Relaxed surfaces of CuRhSb2Zn2 (I-42d)

Miller indices refer to the conventional cell with roughly a = 6.0 Å, c = 11.9 Å. A slab's termination, or an adsorbate's site, needn't be the most stable one. Unless it was free, the lattice is the bulk crystal's, which may come from another functional.

A (112) slab (6 Cu, 6 Rh, 12 Sb and 12 Zn atoms), relaxed in r2SCAN+rVV10 with the first 12 atoms held:
36
Lattice="7.3926 0 0 0 8.5154 0 0 0 23.0605" pbc="T T F"
Sb 4.937 0.021 10.685
Sb 1.241 2.108 10.685
Sb 4.962 4.237 10.651
Sb 1.265 6.408 10.651
Cu 2.488 0 11.538
Cu 6.185 2.129 11.538
Rh 2.488 4.258 11.538
Rh 6.185 6.387 11.538
Zn 0.028 0.002 12.406
Zn 3.725 2.127 12.406
Zn 0.026 4.256 12.41
Zn 3.722 6.389 12.41
Sb 7.39 4.243 7.172
Sb 3.694 6.402 7.172
Sb 7.37 0.02 7.266
Sb 3.674 2.109 7.266
Cu 4.912 4.29 8.006
Cu 1.215 6.354 8.006
Rh 4.927 0.015 8.127
Rh 1.231 2.114 8.127
Zn 6.122 2.238 8.82
Zn 2.425 8.406 8.82
Zn 2.487 4.32 8.864
Zn 6.183 6.324 8.864
Sb 6.234 2.168 14.182
Sb 2.468 4.291 14.218
Sb 6.165 6.353 14.218
Sb 2.538 8.476 14.182
Rh 3.745 2.143 14.935
Rh 0.049 8.501 14.935
Cu 0.029 4.27 15.049
Cu 3.725 6.374 15.049
Zn 4.991 0.015 15.535
Zn 1.295 2.114 15.535
Zn 4.956 4.255 15.604
Zn 1.26 6.389 15.604

A (101) slab (4 Cu, 4 Rh, 8 Sb and 8 Zn atoms), relaxed in r2SCAN+rVV10 with the first 9 atoms held:
24
Lattice="6.0213 0 0 -3.0106 6.7518 0 0 0 24.4454" pbc="T T F"
Rh 0 1.362 10.538
Zn -1.505 6.089 11.215
Sb 1.505 6.077 11.239
Cu 3.011 4.067 11.886
Sb 1.535 2.043 12.56
Zn 4.513 2.043 12.56
Cu 3.011 0.02 13.233
Zn 1.505 4.749 13.904
Sb -1.505 4.761 13.88
Sb 1.38 4.943 6.848
Zn -2.068 5.13 7.619
Cu 2.678 3.064 7.969
Zn 4.929 0.236 8.527
Sb 1.612 0.852 8.495
Rh -0.03 5.415 9.116
Sb 4.472 3.345 9.822
Zn 1.376 3.472 10.023
Rh 0.154 2.741 14.718
Zn 1.317 0.508 15.28
Sb 4.408 0.789 15.355
Cu 2.518 2.544 15.832
Rh 2.799 5.321 15.842
Zn -1.484 3.668 16.516
Sb 0.985 4.074 17.133

A (211) slab (8 Cu, 8 Rh, 16 Sb and 16 Zn atoms), relaxed in r2SCAN+rVV10 with the first 18 atoms held:
48
Lattice="7.3926 0 0 0.0361 11.2766 0 0 0 25.1846" pbc="T T F"
Zn 3.707 1.611 10.785
Sb 0.039 7.228 10.797
Rh 1.244 2.419 11.113
Zn 2.499 8.862 11.439
Sb 6.163 3.233 11.467
Rh 0.036 9.669 11.77
Zn 1.252 4.839 12.097
Sb 4.955 10.499 12.085
Cu 6.185 5.642 12.427
Sb 3.736 6.44 12.729
Zn 0.008 0.81 12.758
Cu 4.94 1.615 13.084
Sb 2.491 2.397 13.425
Zn 6.195 8.057 13.414
Rh 3.732 8.865 13.741
Zn 4.951 4.032 14.067
Sb 1.259 9.679 14.095
Rh 2.488 4.838 14.398
Sb 6.03 5.212 7.503
Sb 4.689 0.884 8.075
Zn 0.964 8.558 8.133
Cu 0.928 5.944 8.564
Rh 6.151 7.546 8.627
Sb 3.598 8.14 8.732
Zn 0.199 3.525 8.841
Rh 5.071 3.291 9.116
Zn 6.282 10.068 9.191
Cu 6.795 1.324 9.366
Sb 2.639 4.094 9.486
Cu 3.765 10.486 9.776
Zn 4.924 5.776 10.102
Sb 1.366 11.242 10.157
Cu 2.502 6.496 10.453
Zn 3.624 0.019 14.598
Sb 0.028 5.646 14.773
Cu 1.285 0.828 15.069
Zn 2.485 7.252 15.306
Sb 6.244 1.705 15.368
Cu 7.326 8.135 15.676
Zn 1.199 3.237 16.125
Sb 4.827 8.969 16.199
Rh 5.923 4.109 16.294
Zn 7.231 10.573 16.499
Rh 4.731 0.195 16.777
Zn 5.757 6.555 16.833
Zn 3.928 2.615 16.989
Sb 3.439 5.176 17.018
Sb 2.209 0.673 17.521

A (110) slab (6 Cu, 6 Rh, 12 Sb and 12 Zn atoms), relaxed in r2SCAN+rVV10:
36
Lattice="7.3926 0 0 -2.4883 6.9613 0 0 0 25.0263" pbc="T T F"
Sb -0.046 2.574 7.016
Sb 2.397 6.055 6.966
Cu 2.352 3.485 7.256
Rh 7.313 0.027 7.416
Zn 2.313 0.953 7.414
Zn 4.679 4.467 7.464
Rh -1.172 3.504 9.23
Cu 1.322 6.882 9.233
Sb 3.743 2.531 9.282
Zn 1.263 4.367 9.287
Zn 6.151 0.903 9.398
Sb -1.185 6.118 9.395
Sb 0.011 2.615 11.434
Rh 2.524 3.434 11.417
Zn 4.966 4.339 11.412
Sb 2.491 6.075 11.433
Cu 0.034 0.014 11.498
Zn 2.53 0.828 11.474
Cu -1.21 3.494 13.529
Zn 6.211 0.858 13.614
Sb 3.735 2.595 13.593
Zn 1.286 4.309 13.553
Sb -1.233 6.096 13.592
Rh 1.28 6.915 13.61
Sb 0.059 2.638 15.631
Zn 4.907 4.384 15.628
Zn 2.508 0.886 15.739
Sb 2.498 6.012 15.744
Rh 0.072 0.023 15.796
Cu 2.566 3.401 15.794
Zn 5.923 0.986 17.562
Rh 6.069 3.508 17.61
Zn 1.069 4.434 17.613
Cu 3.596 0.004 17.771
Sb -1.29 6.055 18.01
Sb 3.641 2.574 18.06

A (102) slab (10 Cu, 10 Rh, 20 Sb and 20 Zn atoms), relaxed in r2SCAN+rVV10:
60
Lattice="6.0213 0 0 0 17.0621 0 0 0 22.9132" pbc="T T F"
Sb 1.249 17.029 6.546
Sb 1.523 8.488 6.808
Sb 1.536 3.87 7.043
Sb 1.531 13.072 6.995
Cu 2.782 10.772 7.247
Cu 2.77 6.205 7.27
Zn 4.736 17.035 7.27
Zn 4.061 8.528 7.549
Rh 2.902 15.324 7.515
Rh 2.878 1.65 7.592
Zn 4.14 13.038 7.62
Zn 4.124 3.979 7.672
Rh 0.063 8.543 9.1
Cu 0.498 17.025 9.147
Sb 4.59 6.327 9.179
Sb 4.59 10.743 9.186
Cu 0.092 12.836 9.213
Rh 0.089 4.223 9.305
Zn 1.48 6.4 9.334
Zn 1.482 10.7 9.323
Sb 4.679 15.073 9.447
Sb 4.701 1.947 9.482
Zn 1.574 14.822 9.501
Zn 1.568 2.148 9.59
Zn 4.614 8.551 11.245
Cu 3.152 6.439 11.321
Sb 1.553 8.524 11.327
Rh 3.131 10.652 11.351
Sb 1.642 4.273 11.457
Zn 4.615 4.273 11.457
Sb 1.547 12.804 11.457
Zn 4.614 12.804 11.457
Sb 1.553 0.022 11.586
Cu 3.152 2.107 11.592
Rh 3.131 14.957 11.562
Zn 4.614 17.058 11.668
Zn 1.568 6.399 13.323
Sb 4.701 6.6 13.432
Zn 1.574 10.787 13.413
Sb 4.679 10.535 13.466
Zn 1.48 2.147 13.579
Rh 0.089 4.323 13.608
Zn 1.482 14.909 13.59
Sb 4.59 2.22 13.734
Cu 0.092 12.773 13.7
Sb 4.59 14.865 13.727
Rh 0.063 0.004 13.813
Cu 0.498 8.584 13.766
Zn 4.124 4.568 15.241
Rh 2.878 6.897 15.322
Zn 4.14 12.571 15.293
Zn 4.061 0.019 15.365
Rh 2.902 10.285 15.398
Cu 2.77 2.342 15.643
Zn 4.736 8.574 15.643
Cu 2.782 14.837 15.666
Sb 1.536 4.677 15.87
Sb 1.531 12.537 15.918
Sb 1.523 0.059 16.105
Sb 1.249 8.579 16.367

A (111) slab (12 Cu, 12 Rh, 24 Sb and 24 Zn atoms), relaxed in r2SCAN+rVV10 with the first 28 atoms held:
72
Lattice="8.5154 0 0 -4.2577 12.8148 0 0 0 26.4093" pbc="T T F"
Sb -0.021 2.125 11.226
Sb 4.279 2.139 11.186
Zn -2.127 8.54 11.204
Zn 2.127 8.539 11.208
Rh 2.129 3.557 11.708
Cu 6.387 3.557 11.708
Zn -0.002 4.983 12.208
Zn 4.26 4.982 12.212
Sb -2.15 11.397 12.19
Sb 2.15 11.383 12.229
Cu 0 0 12.712
Rh 4.258 0 12.712
Zn 2.127 1.424 13.216
Zn 6.389 1.426 13.212
Sb 0.021 7.839 13.194
Sb 4.237 7.825 13.233
Rh -2.129 9.257 13.716
Cu 2.129 9.257 13.716
Sb 2.15 4.268 14.237
Sb 6.365 4.282 14.198
Zn 0.002 10.682 14.22
Zn 4.256 10.683 14.216
Rh 0 5.7 14.72
Cu 4.258 5.7 14.72
Sb 0.021 0.725 15.202
Sb 4.237 0.711 15.241
Zn -2.131 7.124 15.223
Zn 2.131 7.126 15.22
Sb 4.22 3.622 7.11
Sb -0.043 3.554 7.235
Cu 2.069 4.859 7.808
Rh 6.394 4.881 7.855
Sb -2.128 12.766 8.217
Zn -0.007 6.321 8.319
Sb 2.154 12.811 8.295
Zn 4.196 6.051 8.421
Cu 4.239 1.43 8.593
Rh 0.018 1.425 8.748
Sb 0.019 9.144 9.067
Zn 2.203 2.755 9.195
Zn 6.317 2.754 9.18
Sb 4.224 9.258 9.186
Cu -2.08 10.578 9.636
Rh 2.104 10.665 9.743
Zn 4.339 12.019 10.143
Zn -0.068 12.133 10.133
Sb 2.069 5.725 10.24
Sb 6.417 5.703 10.262
Rh 4.247 7.126 10.711
Cu -0.008 7.164 10.754
Rh 6.398 2.159 15.728
Cu 2.134 2.165 15.789
Zn 0.038 3.474 16.087
Zn 4.245 3.49 16.063
Sb -2.09 9.956 16.348
Sb 2.069 9.99 16.317
Rh 4.266 11.34 16.636
Cu -0.023 11.435 16.762
Zn -2.179 12.81 17.122
Zn 2.172 12.777 17.083
Sb 4.291 6.305 17.301
Sb -0.06 6.211 17.364
Rh 2.098 7.673 17.64
Cu -2.121 7.696 17.729
Zn 4.233 9.056 17.799
Zn -0.01 9.033 17.867
Sb 6.26 2.351 18.445
Rh 4.207 3.995 18.438
Sb 2.117 2.404 18.472
Cu -0.072 3.735 18.516
Zn 2.046 5.201 18.635
Zn 6.396 5.132 18.714

A (114) slab (10 Cu, 10 Rh, 20 Sb and 20 Zn atoms), relaxed in r2SCAN+rVV10 with the first 18 atoms held:
60
Lattice="8.5154 0 0 4.2577 10.442 0 0 0 26.6622" pbc="T T F"
Zn 2.131 4.374 12.097
Zn 6.384 4.37 12.1
Rh 6.387 6.983 12.098
Cu 10.644 6.983 12.098
Sb 6.365 9.61 12.086
Sb 10.665 9.576 12.111
Rh 4.258 0.026 13.33
Cu 8.515 0.026 13.33
Sb 8.494 2.619 13.343
Sb 4.279 2.653 13.318
Zn 4.256 7.859 13.329
Zn 8.517 7.855 13.332
Zn 2.127 0.898 14.564
Zn 6.389 0.902 14.561
Rh 2.129 3.51 14.563
Cu 6.387 3.51 14.563
Sb 6.408 6.104 14.575
Sb 10.623 6.138 14.55
Sb 6.24 5.916 7.291
Zn 10.705 5.567 8.236
Cu 8.481 6.908 8.412
Sb 8.503 9.536 8.378
Sb 4.167 9.587 8.446
Zn 8.25 4.494 8.541
Rh 4.231 7.003 8.55
Cu 4.552 4.422 8.683
Cu 2.125 0.066 9.518
Sb 2.188 2.738 9.466
Sb 6.355 2.684 9.539
Zn 10.527 7.92 9.533
Zn 6.437 7.894 9.569
Rh 6.328 0.078 9.706
Zn 4.142 0.875 10.835
Zn 8.591 0.871 10.79
Cu 4.242 3.473 10.915
Rh 8.526 3.458 10.857
Sb 4.261 6.102 10.919
Sb 8.527 6.111 10.938
Zn 4.271 4.431 15.648
Zn 8.513 4.42 15.711
Sb 4.266 9.61 15.776
Sb 8.519 9.561 15.762
Cu 8.53 6.946 15.86
Rh 4.232 6.966 15.875
Zn 6.393 7.969 16.92
Cu 2.144 0.051 16.988
Rh 6.383 0.065 16.977
Sb 2.182 2.646 17.048
Zn 10.618 7.919 17.043
Sb 6.354 2.629 17.15
Cu 4.25 3.847 18.048
Rh 8.539 3.738 18.081
Zn 8.585 1.01 18.197
Zn 4.333 0.314 18.404
Sb 8.669 6.419 18.476
Sb 4.158 6.477 18.524
Zn 6.384 4.86 18.767
Zn 2.163 4.708 18.982
Rh 6.434 7.356 19.277
Sb 6.315 9.936 19.562

A (103) slab (16 Cu, 16 Rh, 32 Sb and 32 Zn atoms), relaxed in r2SCAN+rVV10 with the first 32 atoms held:
96
Lattice="11.2766 0 0 3.2151 11.6055 0 0 0 27.734" pbc="T T F"
Rh 0.839 2.892 11.774
Rh 2.447 8.694 11.774
Zn 2.452 0.88 12.193
Sb 3.265 3.813 12.193
Zn 4.06 6.682 12.193
Sb 4.872 9.615 12.193
Rh 4.87 1.775 12.611
Rh 6.478 7.578 12.611
Sb 7.311 2.661 13.013
Zn 8.093 5.568 13.028
Sb 8.919 8.463 13.013
Zn 9.701 11.371 13.028
Cu 8.901 0.658 13.448
Cu 10.508 6.461 13.448
Sb 11.31 1.522 13.867
Zn 12.123 4.455 13.867
Sb 12.918 7.325 13.867
Zn 13.73 10.257 13.867
Cu 3.263 5.344 14.286
Cu 4.87 11.147 14.286
Sb 4.048 0.44 14.721
Zn 4.874 3.336 14.706
Sb 5.656 6.243 14.721
Zn 6.481 9.139 14.706
Rh 7.293 4.228 15.123
Rh 8.901 10.03 15.123
Zn 8.906 2.216 15.541
Sb 9.718 5.149 15.541
Zn 10.514 8.018 15.541
Sb 11.326 10.951 15.541
Rh 11.324 3.111 15.96
Rh 12.932 8.914 15.96
Sb 13.213 10.582 7.125
Sb 4.697 3.928 7.491
Zn 12.146 8.308 7.817
Cu 3.406 8.59 7.879
Sb 5.816 9.387 7.864
Zn 3.567 0.314 8.017
Zn 4.905 6.568 8.218
Sb 9.602 8.531 8.543
Rh 5.575 1.747 8.567
Rh 7.315 7.344 8.604
Sb 8.088 2.554 8.72
Cu 2.97 2.636 8.811
Zn 10.449 11.267 8.765
Zn 8.898 5.357 8.948
Rh 9.631 0.5 9.214
Rh 11.143 6.525 9.36
Sb 0.853 1.384 9.582
Zn 1.381 4.381 9.618
Sb 2.453 7.015 9.703
Zn 3.274 10.184 9.751
Cu 3.919 4.828 9.891
Cu 5.666 10.902 10.085
Zn 7.274 8.94 10.532
Sb 4.899 0.184 10.556
Zn 5.702 3.176 10.585
Sb 6.404 5.944 10.558
Cu 9.719 9.774 10.877
Cu 8.078 3.979 10.952
Zn 9.697 2.035 11.297
Sb 12.091 10.754 11.327
Sb 10.471 4.923 11.351
Zn 11.28 7.899 11.438
Zn 3.323 6.975 16.319
Zn 1.723 1.158 16.421
Sb 2.516 4.001 16.39
Sb 4.145 9.818 16.39
Cu 4.111 1.981 16.78
Cu 5.629 7.734 16.898
Zn 7.291 5.843 17.142
Zn 5.745 0.017 17.201
Sb 6.54 2.82 17.171
Sb 8.045 8.634 17.167
Cu 8.199 0.763 17.709
Cu 9.642 6.411 17.814
Sb 12.018 7.537 18.031
Zn 13.192 10.599 17.962
Zn 11.568 4.694 18.091
Sb 10.67 1.743 18.17
Rh 2.647 5.719 18.354
Rh 4.44 11.397 18.536
Zn 4.288 3.713 18.762
Cu 9.431 3.862 18.949
Rh 7.746 10.416 19.03
Sb 3.346 1.104 19.15
Zn 5.469 9.168 19.134
Rh 6.825 4.473 19.171
Sb 5.084 6.419 19.172
Zn 9.574 8.461 19.47
Zn 7.689 2.197 19.735
Cu 11.959 9.448 19.755
Zn 2.811 7.756 19.871
Sb 10.116 11.218 19.871
Sb 8.715 5.921 20.236
Sb 3.059 10.247 20.535

A (213) slab (10 Cu, 10 Rh, 20 Sb and 20 Zn atoms), relaxed in r2SCAN+rVV10 with the first 23 atoms held:
60
Lattice="7.3926 0 0 2.4522 13.2388 0 0 0 26.1147" pbc="T T F"
Sb 6.145 2.258 11.121
Zn 7.382 8.9 11.111
Cu 0 0 11.39
Sb 2.473 4.321 11.648
Zn 3.686 10.958 11.672
Cu 3.696 2.054 11.95
Sb 6.17 6.415 12.218
Zn 7.385 13.013 12.228
Rh 7.393 4.108 12.509
Zn 1.236 1.824 12.787
Sb 2.449 8.46 12.811
Rh 3.696 6.162 13.069
Zn 4.93 3.877 13.35
Sb 6.145 10.474 13.36
Cu 7.393 8.216 13.629
Zn 1.234 5.935 13.911
Sb 2.473 12.537 13.886
Cu 3.696 10.27 14.188
Sb 3.717 1.392 14.457
Zn 4.933 7.99 14.467
Rh 7.393 12.324 14.748
Zn 8.629 10.039 15.026
Sb 7.39 3.437 15.05
Sb 4.812 1.249 7.092
Cu 8.547 12.419 7.695
Sb 1.173 3.27 7.757
Rh 2.499 1.112 8.219
Sb 4.94 5.283 8.361
Zn 6.239 12.158 8.486
Rh 6.125 2.952 8.61
Zn 7.464 0.779 8.923
Sb 8.604 7.346 8.898
Cu 2.443 5.102 9.106
Zn 3.682 2.929 9.449
Sb 4.912 9.38 9.385
Cu 6.165 7.125 9.691
Zn 7.405 4.86 9.944
Sb 8.673 11.367 9.984
Rh 2.504 9.104 10.316
Zn 3.725 6.819 10.508
Sb 2.43 0.245 10.62
Rh 6.159 11.182 10.828
Zn 4.932 12.12 15.314
Rh 1.249 1.108 15.374
Sb 3.674 5.466 15.709
Cu 4.945 3.175 15.866
Zn 6.181 0.87 16.201
Sb 7.462 7.602 16.25
Cu 1.23 5.28 16.421
Zn 2.488 2.982 16.554
Sb 3.753 9.869 16.831
Zn 6.152 5.183 16.892
Rh 4.93 7.458 16.899
Zn 2.478 7.47 17.432
Rh 8.594 9.753 17.439
Sb 7.159 12.026 17.454
Cu 4.65 12.378 17.71
Zn 6.168 9.495 17.872
Sb 0.762 1.227 18.09
Zn 2.326 11.934 18.162

A (112) slab (6 Cu, 6 Rh, 12 Sb and 12 Zn atoms), relaxed in RPBE with the first 12 atoms held:
36
Lattice="7.5975 0 0 0 8.7456 0 0 0 23.298" pbc="T T F"
Sb 2.534 4.364 10.746
Sb 6.333 6.568 10.746
Sb 2.523 0.009 10.761
Sb 6.322 2.177 10.761
Cu 0 0 11.647
Cu 3.799 2.186 11.647
Rh 0 4.373 11.647
Rh 3.799 6.559 11.647
Zn 5.076 4.386 12.531
Zn 1.278 6.546 12.531
Zn 1.263 2.199 12.552
Zn 5.061 8.732 12.552
Sb 5.032 4.347 7.202
Sb 1.233 6.585 7.202
Sb 5.001 0.039 7.288
Sb 1.202 2.147 7.288
Cu 2.481 4.405 8.015
Cu 6.28 6.527 8.015
Rh 2.499 0.006 8.149
Rh 6.297 2.181 8.149
Zn 3.725 2.283 8.829
Zn 7.523 8.649 8.829
Zn 7.59 4.424 8.912
Zn 3.792 6.508 8.912
Sb 3.842 2.213 14.372
Sb 7.583 4.396 14.391
Sb 3.784 6.536 14.391
Sb 0.043 8.719 14.372
Rh 1.288 2.199 15.135
Rh 5.087 8.733 15.135
Cu 5.071 4.384 15.238
Cu 1.272 6.548 15.238
Zn 2.577 0.029 15.767
Zn 6.376 2.158 15.767
Zn 2.529 4.356 15.836
Zn 6.327 6.576 15.836

A (112) slab with H added as an adsorbate (6 Cu, 1 H, 6 Rh, 12 Sb and 12 Zn atoms), relaxed in RPBE with the first 24 atoms held:
37
Lattice="7.5975 0 0 0 8.7456 0 0 0 23.298" pbc="T T F"
Sb 5.001 0.039 6.038
Sb 1.202 2.147 6.038
Sb 5.032 4.347 5.952
Sb 1.233 6.585 5.952
Cu 2.481 4.405 6.765
Cu 6.28 6.527 6.765
Rh 2.499 0.006 6.899
Rh 6.297 2.181 6.899
Zn 3.725 2.283 7.579
Zn 7.523 8.649 7.579
Zn 7.59 4.424 7.662
Zn 3.792 6.508 7.662
Sb 2.523 0.009 9.511
Sb 6.322 2.177 9.511
Sb 2.534 4.364 9.496
Sb 6.333 6.568 9.496
Cu 0 0 10.397
Cu 3.799 2.186 10.397
Rh 0 4.373 10.397
Rh 3.799 6.559 10.397
Zn 1.263 2.199 11.302
Zn 5.076 4.386 11.281
Zn 1.278 6.546 11.281
Zn 5.061 8.732 11.302
Sb 3.871 2.217 13.084
Sb 3.821 6.571 13.101
Sb 0.064 8.712 13.085
Sb 0.006 4.398 13.158
Rh 1.311 2.174 13.865
Cu 5.085 4.397 13.952
Cu 1.321 6.578 13.964
Rh 5.145 0.001 14.054
Zn 6.404 2.155 14.593
Zn 2.549 4.354 14.557
Zn 6.35 6.582 14.622
Zn 2.636 0.075 14.661
H 4.321 0.023 15.528

A (112) slab with H added as an adsorbate (6 Cu, 1 H, 6 Rh, 12 Sb and 12 Zn atoms), relaxed in RPBE with the first 24 atoms held:
37
Lattice="7.5975 0 0 0 8.7456 0 0 0 23.298" pbc="T T F"
Sb 5.001 0.039 6.038
Sb 1.202 2.147 6.038
Sb 5.032 4.347 5.952
Sb 1.233 6.585 5.952
Cu 2.481 4.405 6.765
Cu 6.28 6.527 6.765
Rh 2.499 0.006 6.899
Rh 6.297 2.181 6.899
Zn 3.725 2.283 7.579
Zn 7.523 8.649 7.579
Zn 7.59 4.424 7.662
Zn 3.792 6.508 7.662
Sb 2.523 0.009 9.511
Sb 6.322 2.177 9.511
Sb 2.534 4.364 9.496
Sb 6.333 6.568 9.496
Cu 0 0 10.397
Cu 3.799 2.186 10.397
Rh 0 4.373 10.397
Rh 3.799 6.559 10.397
Zn 1.263 2.199 11.302
Zn 5.076 4.386 11.281
Zn 1.278 6.546 11.281
Zn 5.061 8.732 11.302
Sb 7.509 4.363 13.09
Sb 3.769 6.514 13.102
Sb 0.002 8.673 13.147
Sb 3.842 2.245 13.16
Rh 1.257 2.173 13.862
Cu 1.202 6.503 13.947
Rh 5.069 8.711 13.867
Cu 5.041 4.375 14.282
Zn 6.36 2.134 14.533
Zn 2.447 4.361 14.54
Zn 2.546 8.742 14.466
Zn 6.222 6.556 14.765
H 5.547 5.179 15.657

A (211) slab (6 Cu, 6 Rh, 12 Sb and 12 Zn atoms), relaxed in RPBE with the first 15 atoms held:
36
Lattice="7.5975 0 0 0.0472 11.5847 0 0 0 22.1092" pbc="T T F"
Sb 2.547 4.15 9.526
Zn 6.382 9.917 9.54
Cu 3.846 10.759 9.87
Sb 1.275 -0.001 10.196
Zn 5.1 5.79 10.191
Cu 2.564 6.623 10.544
Zn 3.803 1.673 10.874
Sb 0.041 7.44 10.888
Rh 1.282 2.486 11.219
Sb 6.346 3.317 11.568
Zn 2.568 9.111 11.573
Rh 0.047 9.934 11.894
Zn 1.301 4.955 12.24
Sb 5.111 10.772 12.226
Cu 6.363 5.797 12.569
Zn 2.536 10.765 7.634
Sb 6.445 4.996 7.691
Zn 0.675 8.828 7.682
Cu 7.619 11.402 7.884
Sb 5.07 0.77 8.074
Cu 1.075 6.177 8.546
Rh 6.34 7.457 8.602
Sb 3.766 8.245 8.759
Zn 7.521 2.399 8.981
Rh 5.086 3.277 9.197
Zn 0.042 0.779 12.843
Sb 3.787 6.618 12.947
Cu 4.987 1.709 13.216
Sb 2.416 2.514 13.709
Zn 6.399 8.196 13.661
Rh 3.85 9.113 13.759
Zn 5.035 4.212 14.191
Sb 1.27 9.641 14.283
Zn 3.253 -0.001 14.366
Rh 2.461 4.977 14.466
Sb 7.587 5.818 14.922

A (211) slab (6 Cu, 6 Rh, 12 Sb and 12 Zn atoms), relaxed in RPBE with the first 19 atoms held:
36
Lattice="7.5975 0 0 0.0472 11.5847 0 0 0 22.1092" pbc="T T F"
Sb 6.445 4.996 6.441
Zn 0.675 8.828 6.432
Zn 2.536 10.765 6.384
Cu 7.619 11.402 6.634
Sb 5.07 0.77 6.824
Cu 1.075 6.177 7.296
Rh 6.34 7.457 7.352
Sb 3.766 8.245 7.509
Zn 7.521 2.399 7.731
Rh 5.086 3.277 7.947
Sb 2.547 4.15 8.276
Zn 6.382 9.917 8.29
Cu 3.846 10.759 8.62
Sb 1.275 -0.001 8.946
Zn 5.1 5.79 8.941
Cu 2.564 6.623 9.294
Zn 3.803 1.673 9.624
Sb 0.041 7.44 9.638
Rh 1.282 2.486 9.969
Zn 2.603 9.078 10.172
Sb 6.337 3.322 10.315
Rh 0.103 9.895 10.685
Zn 1.253 4.971 10.915
Sb 5.219 10.822 10.959
Cu 6.352 5.803 11.314
Zn 0.1 0.766 11.608
Sb 3.777 6.617 11.683
Cu 4.991 1.733 11.968
Zn 6.406 8.189 12.418
Rh 3.88 9.133 12.391
Sb 2.417 2.523 12.45
Zn 5.006 4.237 12.947
Sb 1.341 9.584 13.035
Zn 3.309 11.582 13.057
Rh 2.403 4.994 13.166
Sb 7.541 5.808 13.684

A (211) slab (6 Cu, 6 Rh, 12 Sb and 12 Zn atoms), relaxed in RPBE with the first 20 atoms held:
36
Lattice="7.5975 0 0 0.0472 11.5847 0 0 0 22.1092" pbc="T T F"
Sb 7.587 5.818 5.937
Rh 2.461 4.977 6.393
Zn 3.253 -0.001 6.494
Sb 1.27 9.641 6.577
Zn 5.035 4.212 6.669
Rh 3.85 9.113 7.1
Sb 2.416 2.514 7.151
Zn 6.399 8.196 7.198
Cu 4.987 1.709 7.643
Sb 3.787 6.618 7.913
Zn 0.042 0.779 8.016
Cu 6.363 5.797 8.29
Zn 1.301 4.955 8.62
Sb 5.111 10.772 8.633
Rh 0.047 9.934 8.965
Sb 6.346 3.317 9.291
Zn 2.568 9.111 9.286
Rh 1.282 2.486 9.64
Zn 3.803 1.673 9.985
Sb 0.041 7.44 9.972
Cu 2.579 6.628 10.296
Sb 1.271 0.022 10.587
Zn 4.994 5.739 10.601
Cu 3.821 10.767 10.976
Zn 6.197 9.94 11.32
Sb 2.501 4.119 11.452
Rh 5.067 3.272 11.661
Zn 7.506 2.401 11.879
Sb 3.712 8.24 12.114
Rh 6.28 7.446 12.2
Cu 1.045 6.202 12.289
Sb 5.036 0.78 12.792
Cu 7.581 11.41 12.891
Sb 6.408 5.013 13.138
Zn 0.581 8.856 13.117
Zn 2.47 10.769 13.168

A (211) slab with H added as an adsorbate (6 Cu, 1 H, 6 Rh, 12 Sb and 12 Zn atoms), relaxed in RPBE with the first 19 atoms held:
37
Lattice="7.5975 0 0 0.0472 11.5847 0 0 0 22.1092" pbc="T T F"
Sb 6.445 4.996 6.441
Zn 0.675 8.828 6.432
Zn 2.536 10.765 6.384
Cu 7.619 11.402 6.634
Sb 5.07 0.77 6.824
Cu 1.075 6.177 7.296
Rh 6.34 7.457 7.352
Sb 3.766 8.245 7.509
Zn 7.521 2.399 7.731
Rh 5.086 3.277 7.947
Sb 2.547 4.15 8.276
Zn 6.382 9.917 8.29
Cu 3.846 10.759 8.62
Sb 1.275 -0.001 8.946
Zn 5.1 5.79 8.941
Cu 2.564 6.623 9.294
Zn 3.803 1.673 9.624
Sb 0.041 7.44 9.638
Rh 1.282 2.486 9.969
Zn 2.643 9.086 10.248
Sb 6.348 3.342 10.313
Rh 0.081 9.889 10.61
Zn 1.263 4.958 10.918
Sb 5.204 10.792 10.952
Cu 6.349 5.838 11.324
Zn 0.103 0.751 11.599
Sb 3.781 6.633 11.693
Cu 5.024 1.718 11.945
Sb 2.442 2.495 12.433
Zn 6.515 8.188 12.552
Rh 3.985 9.136 12.592
Zn 5.032 4.227 12.914
Sb 1.4 9.659 12.919
Zn 3.374 0.011 13.15
Rh 2.442 4.961 13.153
H 5.339 8.998 13.617
Sb 7.6 5.798 13.667

A (211) slab with H added as an adsorbate (6 Cu, 1 H, 6 Rh, 12 Sb and 12 Zn atoms), relaxed in RPBE with the first 19 atoms held:
37
Lattice="7.5975 0 0 0.0472 11.5847 0 0 0 22.1092" pbc="T T F"
Sb 6.445 4.996 6.441
Zn 0.675 8.828 6.432
Zn 2.536 10.765 6.384
Cu 7.619 11.402 6.634
Sb 5.07 0.77 6.824
Cu 1.075 6.177 7.296
Rh 6.34 7.457 7.352
Sb 3.766 8.245 7.509
Zn 7.521 2.399 7.731
Rh 5.086 3.277 7.947
Sb 2.547 4.15 8.276
Zn 6.382 9.917 8.29
Cu 3.846 10.759 8.62
Sb 1.275 -0.001 8.946
Zn 5.1 5.79 8.941
Cu 2.564 6.623 9.294
Zn 3.803 1.673 9.624
Sb 0.041 7.44 9.638
Rh 1.282 2.486 9.969
Zn 2.611 9.076 10.188
Sb 6.35 3.327 10.262
Rh 0.106 9.924 10.67
Zn 1.261 4.964 10.932
Sb 5.224 10.802 10.883
Cu 6.363 5.795 11.301
Sb 3.791 6.64 11.66
Zn 0.189 0.764 11.82
Cu 5.229 1.699 12.092
Sb 2.599 2.523 12.343
Zn 6.458 8.195 12.439
Rh 3.937 9.147 12.396
H 6.621 1.454 12.962
Zn 5.085 4.304 12.971
Sb 1.389 9.701 12.989
Zn 3.382 0.012 13.055
Rh 2.478 4.964 13.147
Sb 7.615 5.834 13.655
